Relaxed structures from a DFT study of these cases:
- bis(ethylbenzene)molybdenum adsorbed on a full inhibitor layer of acetylacetone (enol) (bound by Hacac → C5H7O2* + ½ H2; 3.3 per nm²) on bare Mo(110)
- the reaction [C5H7O2]* + Mo(PhEt)2 → [C5H7O2]Mo(PhEt)* + PhEt (Mo(PhEt)2 = bis(ethylbenzene)molybdenum) at a full inhibitor layer of acetylacetone (enol) (bound by Hacac → C5H7O2* + ½ H2; 3.3 per nm²) on bare Mo(110)
- the reaction Mo(PhEt)2 → C16H19Mo* + H* (by C-H scission; Mo(PhEt)2 = bis(ethylbenzene)molybdenum) at a full inhibitor layer of acetylacetone (enol) (bound by Hacac → C5H7O2* + ½ H2; 3.3 per nm²) on bare Mo(110)
- the reaction Mo(PhEt)2 → Mo(PhEt)* + PhEt* (Mo(PhEt)2 = bis(ethylbenzene)molybdenum) at a full inhibitor layer of acetylacetone (enol) (bound by Hacac → C5H7O2* + ½ H2; 3.3 per nm²) on bare Mo(110)
- bis(ethylbenzene)molybdenum adsorbed on a full inhibitor layer of acetylacetone (enol) (bound by Hacac → C5H7O2* + ½ H2; 3.3 per nm²), less one molecule per cell, on bare Mo(110)
- the reaction Mo(PhEt)2 → C16H19Mo* + H* (by C-H scission; Mo(PhEt)2 = bis(ethylbenzene)molybdenum) at a full inhibitor layer of acetylacetone (enol) (bound by Hacac → C5H7O2* + ½ H2; 3.3 per nm²), less one molecule per cell, on bare Mo(110)
- the reaction [C5H7O2]* + Mo(PhEt)2 → [C5H7O2]Mo(PhEt)* + PhEt (Mo(PhEt)2 = bis(ethylbenzene)molybdenum) at a full inhibitor layer of acetylacetone (enol) (bound by Hacac → C5H7O2* + ½ H2; 3.3 per nm²), less one molecule per cell, on bare Mo(110)
- the reaction Mo(PhEt)2 → Mo(PhEt)* + PhEt* (Mo(PhEt)2 = bis(ethylbenzene)molybdenum) at a full inhibitor layer of acetylacetone (enol) (bound by Hacac → C5H7O2* + ½ H2; 3.3 per nm²), less one molecule per cell, on bare Mo(110)

They can include metastable forms and reference structures, such as a clean host or a free molecule. Learned potentials proposed many of the starting structures, and made any amorphous part.

A slab (C41H55Mo89O10), relaxed in r2SCAN+rVV10 with the first 44 atoms held:
195
Lattice="12.9631 0 0 -6.1003 11.8623 0 0 0 30" pbc="T T F"
Mo 6.482 0 6
Mo 9.15 0.539 6
Mo 11.819 1.078 6
Mo 1.525 1.618 6
Mo 4.194 2.157 6
Mo 6.863 2.696 6
Mo 9.532 3.235 6
Mo -0.762 3.774 6
Mo 1.906 4.314 6
Mo 4.575 4.853 6
Mo 7.244 5.392 6
Mo -3.05 5.931 6
Mo -0.381 6.47 6
Mo 2.288 7.01 6
Mo 4.957 7.549 6
Mo 7.625 8.088 6
Mo -2.669 8.627 6
Mo 0 9.166 6
Mo 2.669 9.706 6
Mo 5.338 10.245 6
Mo -4.957 10.784 6
Mo -2.288 11.323 6
Mo 0 0 8.223
Mo 2.669 0.539 8.223
Mo 5.338 1.078 8.223
Mo 8.007 1.618 8.223
Mo 10.676 2.157 8.223
Mo 0.381 2.696 8.223
Mo 3.05 3.235 8.223
Mo 5.719 3.774 8.223
Mo 8.388 4.314 8.223
Mo -1.906 4.853 8.223
Mo 0.763 5.392 8.223
Mo 3.431 5.931 8.223
Mo 6.1 6.47 8.223
Mo 8.769 7.01 8.223
Mo -1.525 7.549 8.223
Mo 1.144 8.088 8.223
Mo 3.813 8.627 8.223
Mo 6.482 9.166 8.223
Mo -3.813 9.706 8.223
Mo -1.144 10.245 8.223
Mo 1.525 10.784 8.223
Mo 4.194 11.323 8.223
Mo 9.143 0.527 10.445
Mo 11.807 1.069 10.436
Mo 6.86 2.667 10.371
Mo 9.543 3.276 10.436
Mo 1.903 4.291 10.441
Mo -0.386 6.448 10.431
Mo 4.95 7.543 10.443
Mo 7.67 8.068 10.419
Mo -2.682 8.636 10.438
Mo -2.321 11.308 10.443
Mo 0.362 11.849 10.443
Mo 1.535 1.62 10.463
Mo 4.223 2.176 10.478
Mo -0.779 3.764 10.454
Mo 4.556 4.839 10.515
Mo 7.249 5.406 10.464
Mo -3.026 5.927 10.459
Mo 2.27 7.026 10.481
Mo 0.006 9.202 10.481
Mo 2.683 9.721 10.522
Mo 5.349 10.237 10.462
Mo -4.974 10.771 10.47
Mo 8.044 1.592 12.491
Mo 8.298 4.305 12.546
Mo -1.515 7.584 12.535
Mo -0.01 0.034 12.639
Mo 2.73 0.564 12.56
Mo 5.252 1.065 12.589
Mo 0.409 2.671 12.575
Mo 0.671 5.429 12.618
Mo 3.44 5.886 12.573
Mo 6.069 6.514 12.646
Mo 1.152 8.067 12.603
Mo 6.43 8.975 12.586
Mo -1.11 10.266 12.646
Mo 10.647 2.103 12.655
Mo 5.87 3.723 12.672
Mo 8.889 7.021 12.741
Mo 3.804 8.63 12.651
Mo 4.222 11.327 12.709
Mo -3.831 9.699 12.775
Mo 1.58 10.858 12.804
Mo -1.889 4.758 12.927
Mo 2.924 3.193 12.965
H 2.214 4.942 13.68
O -4.571 11.506 14.024
O -0.007 6.895 14.054
O 5.713 2.218 14.236
O 9.318 5.236 14.154
O 4.821 6.009 14.242
O 5.756 11.126 14.219
O 2.508 8.265 14.353
O 0.258 9.99 14.352
O 2.882 11.354 14.431
H 0.433 2.032 14.494
C 9.077 1.97 14.532
O 11.149 3.2 14.463
C -2.42 7.169 14.51
C 5.24 4.687 14.557
C -1.23 6.193 14.557
C 7.418 9.399 14.575
C 6.008 9.816 14.619
C 8.328 0.704 14.666
C 1.421 2.539 14.717
C 10.513 2.032 14.801
C 4.484 2.41 14.821
C 4.086 3.771 14.824
C 9.263 6.525 14.79
C -4.396 10.307 14.785
H 8.506 2.826 14.91
H 1.952 1.653 15.052
H -2.288 8.073 15.106
H 7.551 8.485 15.141
H 7.153 5.136 15.431
H 4.42 0.428 15.582
H 3.407 4.081 15.613
C 2.257 8.184 15.629
C 0.192 9.572 15.59
H -1.854 10.085 15.614
H 6.552 0.058 15.74
H 1.505 4.467 15.741
C 6.207 4.697 15.718
H 4.173 9.664 15.737
H 12.144 1.059 15.789
C 5.232 9.43 15.843
C 7.456 0.633 15.893
C 4.231 1.442 15.926
C 1.121 3.459 15.92
H 3.886 6.822 15.92
C 11.1 1.311 15.965
H 0.037 3.551 15.979
C -0.994 5.851 16.015
H 5.358 8.368 16.044
H 6.406 3.68 16.055
H 10.558 0.388 16.162
H 7.171 1.629 16.22
H 0.043 5.6 16.206
C 8.733 6.596 16.201
C 1.181 8.833 16.213
C -4.119 10.578 16.237
H 3.232 1.511 16.336
H -1.62 5.003 16.299
H 7.666 6.797 16.285
C -1.063 9.871 16.331
H -3.33 11.304 16.401
C 3.037 7.221 16.466
H 5.786 5.262 16.565
H 8.039 0.155 16.69
H 4.924 1.67 16.746
H 8.938 5.658 16.729
H 2.369 6.391 16.722
H -1.253 6.705 16.654
H -3.7 7.39 16.731
H 5.612 9.993 16.707
H -5.034 10.968 16.7
H 11.039 1.963 16.847
H -3.863 9.651 16.753
H -1.365 9.038 16.968
H -0.937 10.746 16.979
H 0.397 1.2 17.294
C 1.636 2.974 17.258
H 1.008 8.61 17.259
H 3.358 7.676 17.406
H 2.985 4.639 17.61
C 1.173 1.749 17.808
C 2.628 3.688 17.985
H 0.469 6.663 18.311
H -1.406 4.973 18.443
C 1.732 1.214 18.998
C 3.192 3.166 19.177
C -0.919 4.591 19.331
H 1.371 0.268 19.386
H 10.88 2.758 19.378
C 0.464 6.714 19.402
Mo 0.943 3.286 19.465
H -1.528 7.573 19.513
H -0.234 8.777 19.462
C 2.755 1.917 19.677
H 3.958 3.724 19.703
H 1.48 6.97 19.714
C -1.305 3.335 19.864
C 0.103 5.362 19.949
C -0.515 7.799 19.857
H 3.178 1.518 20.591
H -0.544 7.869 20.946
C -0.661 2.828 21.015
C 0.737 4.846 21.107
H -0.935 1.856 21.407
C 0.371 3.579 21.633
H 1.53 5.416 21.578
H 0.88 3.186 22.505

A slab (C25H35Mo88O10), relaxed in r2SCAN+rVV10 with the first 44 atoms held:
158
Lattice="12.9631 0 0 -6.1003 11.8623 0 0 0 25" pbc="T T F"
Mo 6.482 0 6
Mo 9.15 0.539 6
Mo 11.819 1.078 6
Mo 1.525 1.618 6
Mo 4.194 2.157 6
Mo 6.863 2.696 6
Mo 9.532 3.235 6
Mo -0.762 3.774 6
Mo 1.906 4.314 6
Mo 4.575 4.853 6
Mo 7.244 5.392 6
Mo -3.05 5.931 6
Mo -0.381 6.47 6
Mo 2.288 7.01 6
Mo 4.957 7.549 6
Mo 7.625 8.088 6
Mo -2.669 8.627 6
Mo 0 9.166 6
Mo 2.669 9.706 6
Mo 5.338 10.245 6
Mo -4.957 10.784 6
Mo -2.288 11.323 6
Mo 0 0 8.223
Mo 2.669 0.539 8.223
Mo 5.338 1.078 8.223
Mo 8.007 1.618 8.223
Mo 10.676 2.157 8.223
Mo 0.381 2.696 8.223
Mo 3.05 3.235 8.223
Mo 5.719 3.774 8.223
Mo 8.388 4.314 8.223
Mo -1.906 4.853 8.223
Mo 0.763 5.392 8.223
Mo 3.431 5.931 8.223
Mo 6.1 6.47 8.223
Mo 8.769 7.01 8.223
Mo -1.525 7.549 8.223
Mo 1.144 8.088 8.223
Mo 3.813 8.627 8.223
Mo 6.482 9.166 8.223
Mo -3.813 9.706 8.223
Mo -1.144 10.245 8.223
Mo 1.525 10.784 8.223
Mo 4.194 11.323 8.223
Mo 9.145 0.518 10.425
Mo 11.808 1.062 10.425
Mo 6.862 2.675 10.411
Mo 1.898 4.322 10.402
Mo 7.652 8.084 10.369
Mo -2.686 8.646 10.399
Mo 6.504 0.001 10.466
Mo 1.536 1.61 10.456
Mo 4.206 2.141 10.493
Mo 9.512 3.262 10.452
Mo -0.751 3.764 10.453
Mo 4.562 4.855 10.454
Mo 7.241 5.381 10.458
Mo -3.035 5.944 10.468
Mo -0.379 6.48 10.501
Mo 2.276 7.016 10.485
Mo 4.96 7.546 10.454
Mo -0.013 9.175 10.495
Mo 2.663 9.696 10.507
Mo 5.364 10.232 10.458
Mo -4.945 10.805 10.516
Mo -2.272 11.339 10.481
Mo 12.902 0.081 12.606
Mo 10.681 2.117 12.564
Mo 0.362 2.767 12.577
Mo 2.919 3.255 12.584
Mo 8.384 4.279 12.6
Mo 3.486 5.866 12.593
Mo 6.218 6.548 12.584
Mo 8.812 6.926 12.621
Mo -1.618 7.693 12.638
Mo 3.836 8.652 12.626
Mo 6.51 9.019 12.631
Mo -3.826 9.76 12.622
Mo -1.12 10.241 12.604
Mo 1.503 10.829 12.634
Mo 5.279 1.191 12.693
Mo 7.979 1.628 12.675
Mo 5.788 3.764 12.666
Mo 0.768 5.433 12.67
Mo 4.183 11.27 12.681
Mo -1.712 4.823 12.777
Mo 1.137 8.038 12.786
Mo 2.688 0.539 12.861
O 5.078 5.514 14
O 9.647 5.449 14.07
O 8.768 0.037 14.159
O -1.381 3.15 14.166
O 5.693 11.157 14.198
O 1.223 0.291 14.319
O 0.564 9.727 14.259
O 0.735 6.517 14.371
O 2.787 8.105 14.354
C 7.666 9.76 14.449
O 4.036 1.284 14.512
C 9.299 2.38 14.568
C -0.559 5.936 14.615
C -2.995 6.741 14.604
C 6.181 9.918 14.608
C -4.354 10.904 14.626
C 8.364 1.264 14.746
C 10.74 2.14 14.687
C 3.807 3.725 14.683
C 5.195 4.209 14.659
C -1.559 7.036 14.698
C 3.331 2.402 14.886
H 8.905 3.317 14.985
H 3.129 4.456 15.141
H 7.985 8.923 15.057
H -1.328 7.786 15.461
H 8.046 6.924 15.6
C 2.595 8.107 15.646
C 0.649 9.651 15.582
H 12.343 1.169 15.725
H -0.929 11.067 15.726
H 6.517 0.804 15.764
H 0.23 4.267 15.767
H 6.965 4.642 15.822
C 9.115 6.999 15.823
C 11.303 1.45 15.883
H 1.643 1.468 15.926
C -0.459 5.104 15.88
H 4.329 6.908 15.942
H 4.511 9.546 15.9
C 5.603 9.505 15.928
C 7.538 1.117 15.98
C 5.933 4.312 15.96
C -3.657 10.878 15.961
H -2.881 11.633 16.029
H 10.731 0.552 16.111
C 2.394 2.235 16.055
H -3.209 9.9 16.117
H -1.435 4.702 16.153
H 5.917 8.496 16.193
C 1.598 8.883 16.231
H 1.905 3.184 16.266
H -3.638 7.973 16.259
C -0.448 10.307 16.341
H 5.94 3.33 16.431
C 3.392 7.136 16.447
H 7.505 2.067 16.509
H 2.823 6.201 16.533
H 8.004 0.379 16.645
H 5.427 5.004 16.646
H 9.36 6.239 16.577
H -1.21 9.573 16.619
H 11.244 2.13 16.744
H -0.107 5.756 16.691
H 5.942 10.194 16.714
H -4.39 11.052 16.761
H 3.004 1.982 16.933
H 1.511 8.826 17.31
H -0.081 10.759 17.263
H 3.588 7.504 17.455

A slab (C33H45Mo89O10), relaxed in r2SCAN+rVV10 with the first 44 atoms held:
177
Lattice="12.9631 0 0 -6.1003 11.8623 0 0 0 30" pbc="T T F"
Mo 6.482 0 6
Mo 9.15 0.539 6
Mo 11.819 1.078 6
Mo 1.525 1.618 6
Mo 4.194 2.157 6
Mo 6.863 2.696 6
Mo 9.532 3.235 6
Mo -0.762 3.774 6
Mo 1.906 4.314 6
Mo 4.575 4.853 6
Mo 7.244 5.392 6
Mo -3.05 5.931 6
Mo -0.381 6.47 6
Mo 2.288 7.01 6
Mo 4.957 7.549 6
Mo 7.625 8.088 6
Mo -2.669 8.627 6
Mo 0 9.166 6
Mo 2.669 9.706 6
Mo 5.338 10.245 6
Mo -4.957 10.784 6
Mo -2.288 11.323 6
Mo 0 0 8.223
Mo 2.669 0.539 8.223
Mo 5.338 1.078 8.223
Mo 8.007 1.618 8.223
Mo 10.676 2.157 8.223
Mo 0.381 2.696 8.223
Mo 3.05 3.235 8.223
Mo 5.719 3.774 8.223
Mo 8.388 4.314 8.223
Mo -1.906 4.853 8.223
Mo 0.763 5.392 8.223
Mo 3.431 5.931 8.223
Mo 6.1 6.47 8.223
Mo 8.769 7.01 8.223
Mo -1.525 7.549 8.223
Mo 1.144 8.088 8.223
Mo 3.813 8.627 8.223
Mo 6.482 9.166 8.223
Mo -3.813 9.706 8.223
Mo -1.144 10.245 8.223
Mo 1.525 10.784 8.223
Mo 4.194 11.323 8.223
Mo 9.139 0.529 10.436
Mo 11.807 1.07 10.425
Mo 6.849 2.689 10.441
Mo 1.913 4.303 10.426
Mo 4.965 7.551 10.442
Mo 7.658 8.087 10.363
Mo -2.681 8.64 10.398
Mo 6.486 0.01 10.491
Mo 1.545 1.615 10.455
Mo 4.196 2.14 10.486
Mo 9.515 3.27 10.463
Mo -0.746 3.769 10.451
Mo 4.563 4.844 10.461
Mo 7.239 5.367 10.473
Mo -3.04 5.944 10.472
Mo -0.371 6.48 10.501
Mo 2.28 7.017 10.474
Mo -0.007 9.176 10.494
Mo 2.66 9.701 10.507
Mo 5.361 10.236 10.454
Mo -4.956 10.79 10.497
Mo -2.276 11.323 10.455
Mo 3.469 5.89 12.537
Mo 12.892 0.098 12.589
Mo 5.286 1.106 12.64
Mo 10.691 2.133 12.572
Mo 0.406 2.791 12.561
Mo 2.998 3.2 12.636
Mo 8.386 4.284 12.606
Mo 6.212 6.585 12.561
Mo 8.827 6.93 12.631
Mo -1.607 7.695 12.628
Mo 3.835 8.655 12.625
Mo 6.507 9.037 12.631
Mo -3.826 9.753 12.605
Mo -1.117 10.241 12.637
Mo 1.519 10.817 12.646
Mo 2.62 0.546 12.726
Mo 7.993 1.66 12.675
Mo 0.773 5.437 12.675
Mo 4.191 11.281 12.675
Mo 5.655 3.753 12.757
Mo -1.723 4.847 12.782
Mo 1.137 8.062 12.788
O 5.046 5.703 14.012
O 9.656 5.481 14.111
O -1.376 3.171 14.168
O 5.708 11.191 14.196
O 2.712 11.856 14.156
O 1.273 0.355 14.294
O 0.588 9.706 14.293
O 0.778 6.534 14.368
O 2.849 8.156 14.387
C 7.685 9.81 14.437
C 9.313 2.364 14.571
C -0.513 5.951 14.617
C -2.95 6.78 14.606
C 6.201 9.955 14.606
C -4.329 10.955 14.577
C 8.392 1.224 14.732
C 10.76 2.153 14.694
C 5.405 4.534 14.739
C -1.509 7.053 14.691
C 4.174 3.753 14.83
H 3.309 4.441 14.856
H 8.9 3.288 15.002
H 8.017 8.986 15.055
H 1.84 2.468 15.215
H 7.279 5.285 15.377
H -1.268 7.803 15.448
O 4.713 1.502 15.469
H 8.124 7.124 15.643
C 0.659 9.579 15.615
H -0.569 1.228 15.727
C 3.943 2.601 15.715
C 2.636 8.082 15.665
H 6.793 0.363 15.836
H 0.29 4.293 15.778
C 6.396 4.821 15.813
C 9.199 7.111 15.835
H -0.987 10.909 15.76
C 11.344 1.474 15.887
C -0.409 5.123 15.884
C 5.636 9.541 15.932
H 4.544 9.572 15.912
C -3.591 10.932 15.885
H -2.833 11.708 15.931
C 7.661 1.001 16.009
H 4.416 6.964 15.994
H -3.113 9.968 16.029
H 10.801 0.557 16.111
C 2.491 2.457 16.101
H -1.384 4.714 16.155
H -3.467 8.072 16.25
H 5.96 8.534 16.195
H 6.699 3.897 16.304
C 1.609 8.812 16.261
H 7.382 1.986 16.427
H 2.926 6.122 16.404
C 3.435 7.094 16.444
C -0.454 10.194 16.385
H 5.99 5.487 16.588
H 9.4 6.344 16.595
H 8.308 0.512 16.749
H 2.288 1.55 16.663
H 2.206 3.315 16.716
H -0.067 5.78 16.695
H -1.173 9.439 16.718
H 5.978 10.232 16.716
H -4.307 11.087 16.704
H 11.264 2.15 16.75
Mo 5.337 1.81 17.299
H 1.497 8.715 17.335
H -0.089 10.698 17.285
H 3.532 7.388 17.49
H 4.815 4.526 18.306
C 5.042 3.519 18.629
H 7.21 3.801 18.609
H 2.955 2.899 18.678
H 2.254 0.544 18.766
C 6.399 3.104 18.768
C 3.979 2.593 18.851
H -2.67 11.118 18.967
C 4.241 1.219 19.114
C 6.663 1.76 19.142
H 7.685 1.404 19.15
C 3.13 0.239 19.345
C 5.606 0.829 19.295
H -0.268 11.643 19.454
C 2.76 0.138 20.825
H -4.148 11.282 20.979
H 2.433 1.107 21.207
H -2.483 11.681 21.42

A slab (C36H48Mo89O8), relaxed in r2SCAN+rVV10 with the first 44 atoms held:
181
Lattice="12.9631 0 0 -6.1003 11.8623 0 0 0 30" pbc="T T F"
Mo 6.482 0 6
Mo 9.15 0.539 6
Mo 11.819 1.078 6
Mo 1.525 1.618 6
Mo 4.194 2.157 6
Mo 6.863 2.696 6
Mo 9.532 3.235 6
Mo -0.762 3.774 6
Mo 1.906 4.314 6
Mo 4.575 4.853 6
Mo 7.244 5.392 6
Mo -3.05 5.931 6
Mo -0.381 6.47 6
Mo 2.288 7.01 6
Mo 4.957 7.549 6
Mo 7.625 8.088 6
Mo -2.669 8.627 6
Mo 0 9.166 6
Mo 2.669 9.706 6
Mo 5.338 10.245 6
Mo -4.957 10.784 6
Mo -2.288 11.323 6
Mo 0 0 8.223
Mo 2.669 0.539 8.223
Mo 5.338 1.078 8.223
Mo 8.007 1.618 8.223
Mo 10.676 2.157 8.223
Mo 0.381 2.696 8.223
Mo 3.05 3.235 8.223
Mo 5.719 3.774 8.223
Mo 8.388 4.314 8.223
Mo -1.906 4.853 8.223
Mo 0.763 5.392 8.223
Mo 3.431 5.931 8.223
Mo 6.1 6.47 8.223
Mo 8.769 7.01 8.223
Mo -1.525 7.549 8.223
Mo 1.144 8.088 8.223
Mo 3.813 8.627 8.223
Mo 6.482 9.166 8.223
Mo -3.813 9.706 8.223
Mo -1.144 10.245 8.223
Mo 1.525 10.784 8.223
Mo 4.194 11.323 8.223
Mo 9.155 0.515 10.422
Mo 11.816 1.069 10.436
Mo 6.864 2.673 10.43
Mo 9.525 3.268 10.448
Mo -0.749 3.768 10.441
Mo 1.894 4.339 10.386
Mo 7.63 8.069 10.419
Mo -2.692 8.634 10.39
Mo -2.269 11.322 10.448
Mo 1.556 1.609 10.459
Mo 4.214 2.157 10.5
Mo 4.583 4.857 10.508
Mo 7.258 5.388 10.451
Mo -3.037 5.944 10.488
Mo -0.387 6.486 10.5
Mo 2.271 7.009 10.463
Mo 4.968 7.543 10.461
Mo -0.007 9.166 10.477
Mo 2.672 9.702 10.489
Mo 5.359 10.25 10.456
Mo -4.961 10.806 10.5
Mo 0.401 11.857 10.461
Mo 3.736 8.595 12.548
Mo 0.006 0.076 12.615
Mo 5.262 1.086 12.649
Mo 8.066 1.617 12.645
Mo 10.694 2.114 12.567
Mo 0.401 2.792 12.578
Mo 2.905 3.263 12.647
Mo 8.362 4.306 12.604
Mo 3.469 5.89 12.643
Mo 8.827 6.948 12.643
Mo 6.516 9.076 12.646
Mo -3.807 9.745 12.585
Mo -1.129 10.328 12.606
Mo 1.468 10.765 12.636
Mo 2.607 0.568 12.739
Mo 5.893 3.764 12.728
Mo 0.751 5.455 12.67
Mo 6.127 6.512 12.69
Mo -1.602 7.72 12.653
Mo 1.149 8.12 12.703
Mo 4.186 11.31 12.672
Mo -1.696 4.844 12.771
O 9.687 5.451 14.087
O 5.785 10.893 14.068
O 8.732 0.009 14.155
O -1.373 3.13 14.179
O 5.17 2.459 14.262
O 4.808 6.469 14.279
O 0.834 6.609 14.336
O 1.41 0.214 14.393
C 3.785 4.367 14.481
C 5.118 5.092 14.519
C 9.332 2.321 14.625
C 3.87 2.901 14.614
C -0.432 5.977 14.617
C -2.918 6.714 14.649
C 7.784 9.69 14.597
C -4.191 10.786 14.591
C 8.359 1.238 14.739
C 10.776 2.083 14.684
C -1.485 7.023 14.709
C 6.328 9.756 14.675
H 8.955 3.269 15.025
H 8.142 8.832 15.145
H 3.039 4.807 15.153
H -1.257 7.802 15.446
H 6.449 0.67 15.526
H -2.284 11.316 15.465
H -0.518 1.079 15.581
H 4.483 9.188 15.586
H 0.476 4.334 15.72
H 6.876 5.412 15.736
H 8.164 6.954 15.718
H -2.771 9.661 15.731
C -3.148 10.682 15.68
C 11.401 1.312 15.797
C 5.893 4.949 15.812
H 2.046 8.955 15.805
C 5.548 9.239 15.838
C 7.382 1.128 15.857
H 3.322 1.229 15.863
C 3.346 2.312 15.891
C -0.283 5.11 15.853
C 9.24 6.958 15.903
H 10.862 0.377 15.957
H 2.328 2.66 16.072
H 6.031 3.896 16.054
H -1.228 4.621 16.091
H 5.876 8.232 16.1
H 0.146 10.514 16.082
H 7.151 2.12 16.245
H 2.532 6.409 16.232
H -3.443 7.892 16.385
H 5.339 5.431 16.629
H 9.466 6.146 16.607
C 1.367 8.825 16.646
H 7.799 0.516 16.665
H 11.353 1.902 16.722
H 3.979 2.626 16.732
H -0.004 5.755 16.693
H 5.665 9.895 16.712
H -3.567 10.957 16.658
C 0.277 9.712 16.798
C 2.665 6.755 17.263
H 3.614 7.301 17.264
C 1.543 7.726 17.529
H 3.57 4.913 17.928
C -0.634 9.545 17.865
H 3.478 11.824 17.901
H -1.451 10.243 17.998
H 1.827 4.963 18.157
C 2.739 5.564 18.204
C 0.619 7.564 18.592
H 4.526 9.723 18.748
C -0.457 8.472 18.772
Mo 1.471 9.672 18.766
C 3.051 11.319 18.76
H 7.518 0.867 19.002
H 2.888 5.873 19.241
C 3.647 10.125 19.241
H 0.739 6.745 19.29
C 1.891 11.833 19.385
H -1.144 8.337 19.599
H 4.267 7.677 20.074
C 3.096 9.432 20.35
C 1.321 11.145 20.484
C 3.773 8.207 20.894
H 0.417 11.519 20.949
C 1.927 9.955 20.965
H 3.02 7.529 21.304
H 5.568 9.223 21.572
H 1.478 9.415 21.792
C 4.798 8.561 21.973
H 5.286 7.666 22.361
H 4.319 9.077 22.807

A slab (C36H48Mo89O8), relaxed in r2SCAN+rVV10 with the first 44 atoms held:
181
Lattice="12.9631 0 0 -6.1003 11.8623 0 0 0 30" pbc="T T F"
Mo 6.482 0 6
Mo 9.15 0.539 6
Mo 11.819 1.078 6
Mo 1.525 1.618 6
Mo 4.194 2.157 6
Mo 6.863 2.696 6
Mo 9.532 3.235 6
Mo -0.762 3.774 6
Mo 1.906 4.314 6
Mo 4.575 4.853 6
Mo 7.244 5.392 6
Mo -3.05 5.931 6
Mo -0.381 6.47 6
Mo 2.288 7.01 6
Mo 4.957 7.549 6
Mo 7.625 8.088 6
Mo -2.669 8.627 6
Mo 0 9.166 6
Mo 2.669 9.706 6
Mo 5.338 10.245 6
Mo -4.957 10.784 6
Mo -2.288 11.323 6
Mo 0 0 8.223
Mo 2.669 0.539 8.223
Mo 5.338 1.078 8.223
Mo 8.007 1.618 8.223
Mo 10.676 2.157 8.223
Mo 0.381 2.696 8.223
Mo 3.05 3.235 8.223
Mo 5.719 3.774 8.223
Mo 8.388 4.314 8.223
Mo -1.906 4.853 8.223
Mo 0.763 5.392 8.223
Mo 3.431 5.931 8.223
Mo 6.1 6.47 8.223
Mo 8.769 7.01 8.223
Mo -1.525 7.549 8.223
Mo 1.144 8.088 8.223
Mo 3.813 8.627 8.223
Mo 6.482 9.166 8.223
Mo -3.813 9.706 8.223
Mo -1.144 10.245 8.223
Mo 1.525 10.784 8.223
Mo 4.194 11.323 8.223
Mo 9.156 0.516 10.423
Mo 11.815 1.07 10.439
Mo 6.863 2.673 10.431
Mo -0.75 3.767 10.443
Mo 1.894 4.34 10.386
Mo 7.631 8.068 10.418
Mo -2.691 8.634 10.389
Mo -2.267 11.323 10.447
Mo 1.554 1.608 10.461
Mo 4.214 2.157 10.503
Mo 9.526 3.267 10.45
Mo 4.584 4.857 10.51
Mo 7.258 5.387 10.45
Mo -3.037 5.942 10.489
Mo -0.388 6.486 10.501
Mo 2.271 7.009 10.463
Mo 4.968 7.544 10.46
Mo -0.007 9.165 10.475
Mo 2.674 9.703 10.487
Mo 5.362 10.252 10.455
Mo -4.958 10.807 10.498
Mo 0.401 11.857 10.458
Mo 3.743 8.598 12.544
Mo 0.005 0.076 12.617
Mo 8.059 1.618 12.642
Mo 10.692 2.113 12.577
Mo 0.401 2.788 12.579
Mo 2.902 3.267 12.649
Mo 8.359 4.303 12.609
Mo 3.468 5.895 12.64
Mo 8.819 6.946 12.643
Mo 6.529 9.077 12.635
Mo -3.803 9.748 12.584
Mo -1.128 10.328 12.602
Mo 1.469 10.762 12.627
Mo 2.609 0.563 12.741
Mo 5.261 1.089 12.654
Mo 5.89 3.769 12.733
Mo 0.747 5.452 12.669
Mo 6.131 6.509 12.692
Mo -1.605 7.721 12.651
Mo 1.149 8.121 12.7
Mo 4.194 11.312 12.671
Mo -1.696 4.835 12.775
O 9.684 5.448 14.083
O 5.788 10.898 14.079
O 2.639 11.85 14.141
O -1.404 3.129 14.205
O 5.149 2.472 14.265
O 4.809 6.484 14.275
O 0.837 6.62 14.326
O 1.413 0.219 14.397
C 3.771 4.389 14.478
C 5.109 5.105 14.522
C 9.298 2.304 14.636
C 3.851 2.923 14.62
C -0.423 5.981 14.615
C -2.917 6.711 14.643
C 7.791 9.697 14.604
C -4.185 10.792 14.595
C 8.339 1.206 14.733
C 10.745 2.079 14.699
C -1.485 7.019 14.701
C 6.338 9.761 14.668
H 8.907 3.244 15.044
H 3.028 4.85 15.143
H 8.148 8.836 15.147
H -1.259 7.802 15.432
H 6.472 0.497 15.494
H 4.487 9.113 15.475
H -2.284 11.338 15.467
H 12.405 1.057 15.602
H 0.489 4.344 15.723
H 8.166 6.946 15.711
H -2.755 9.674 15.731
H 2.208 9.711 15.744
C -3.139 10.694 15.684
C 7.356 1.039 15.84
C 11.364 1.307 15.817
C 5.854 4.961 15.832
H 6.801 5.5 15.807
C 5.535 9.189 15.784
H 3.313 1.255 15.877
C 3.327 2.338 15.898
C -0.254 5.133 15.861
C 9.241 6.956 15.897
H 10.809 0.384 15.994
H 6.065 3.912 16.036
H 5.879 8.185 16.032
H 2.305 2.678 16.073
H -1.2 4.663 16.135
H 7.035 2.011 16.213
H -0.171 10.19 16.275
H -3.448 7.896 16.373
C 1.719 9.169 16.549
H 9.471 6.149 16.605
H 7.807 0.465 16.657
H 11.33 1.911 16.735
H 3.952 2.665 16.74
H 5.24 5.362 16.652
H 0.067 5.791 16.676
H 5.585 9.82 16.681
H -3.557 10.964 16.664
C 0.366 9.442 16.848
H 3.464 7.987 17.068
C 2.425 8.196 17.294
H 2.736 5.068 17.416
C -0.28 8.738 17.894
H -1.314 8.955 18.138
H 9.21 0.485 18.329
C 1.794 7.48 18.346
H 5.074 10.943 18.428
H 1.372 4.704 18.467
C 2.41 5.042 18.458
C 0.432 7.757 18.633
Mo 1.567 9.713 18.786
H 6.777 0.777 18.85
H 3.015 4.3 18.984
C 2.548 6.422 19.102
H 3.604 6.705 19.143
C 2.634 11.721 19.077
C 7.359 0.029 19.376
H -0.06 7.226 19.441
C 4.877 10.604 19.449
H 5.176 9.553 19.5
C 3.406 10.723 19.724
H 2.189 6.389 20.135
H 6.773 11.345 20.217
H 11.533 0.626 20.371
C 0.644 11.072 20.355
C 5.706 11.433 20.432
H -0.41 11.187 20.577
C 2.775 9.898 20.694
C 1.405 10.076 21.016
H 3.347 9.115 21.18
H 5.536 11.104 21.459
H 0.931 9.427 21.743
